Relaxed crystal structures

AuIn2SnP3 (P3m1), relaxed in r2SCAN+rVV10:
{"group": "P3m1", "cell": {"a": 4.093, "c": 12.833}, "sites": [["Au", "1a", 0, 0, 0], ["P", "1a", 0, 0, 0.1789], ["Sn", "1b", "1/3", "2/3", 0.2634], ["In", "1b", "1/3", "2/3", 0.486], ["P", "1c", "2/3", "1/3", 0.5537], ["In", "1c", "2/3", "1/3", 0.7556], ["P", "1a", 0, 0, 0.8196]]}

AgIn3SnP4 (R3m), relaxed in r2SCAN+rVV10:
{"group": "R3m", "cell": {"a": 4.077, "c": 47.331}, "sites": [["Ag", "3a", 0, 0, 0], ["Sn", "3a", 0, 0, 0.0564], ["P", "3a", 0, 0, 0.4145], ["In", "3a", 0, 0, 0.4686], ["P", "3a", 0, 0, 0.8207], ["In", "3a", 0, 0, 0.8747], ["P", "3a", 0, 0, 0.2269], ["In", "3a", 0, 0, 0.281], ["P", "3a", 0, 0, 0.637]]}

ZnIn2P2 (P-6m2), relaxed in r2SCAN+rVV10:
{"group": "P-6m2", "cell": {"a": 4.141, "c": 9.139}, "sites": [["Zn", "1a", 0, 0, 0], ["P", "2g", 0, 0, 0.2416], ["In", "2h", "1/3", "2/3", 0.3467]]}

ZnIn2P2 (Cm), relaxed in r2SCAN+rVV10:
{"group": "Cm", "cell": {"a": 7.145, "b": 4.139, "c": 9.097, "beta": 95.5}, "sites": [["Zn", "2a", 0.01, 0, 0], ["P", "2a", 0.97, 0, 0.2378], ["In", "2a", 0.6486, 0, 0.3456], ["In", "2a", 0.7031, 0, 0.6544], ["P", "2a", 0.0501, 0, 0.7622]]}

Au3In3P4 (R3m), relaxed in r2SCAN+rVV10:
{"group": "R3m", "cell": {"a": 8.627, "c": 10.561}, "sites": [["Au", "9b", 0.1112, 0.8888, 0.8883], ["In", "9b", 0.1482, 0.8518, 0.2842], ["P", "9b", 0.8151, 0.1849, 0.8593], ["P", "3a", 0, 0, 0.1605]]}

CuIn3SnP4 (R3m), relaxed in r2SCAN+rVV10:
{"group": "R3m", "cell": {"a": 4.113, "c": 47.884}, "sites": [["Cu", "3a", 0, 0, 0], ["P", "3a", 0, 0, 0.045], ["Sn", "3a", 0, 0, 0.7343], ["In", "3a", 0, 0, 0.7939], ["P", "3a", 0, 0, 0.4785], ["In", "3a", 0, 0, 0.5325], ["P", "3a", 0, 0, 0.2167], ["In", "3a", 0, 0, 0.2707], ["P", "3a", 0, 0, 0.9547]]}
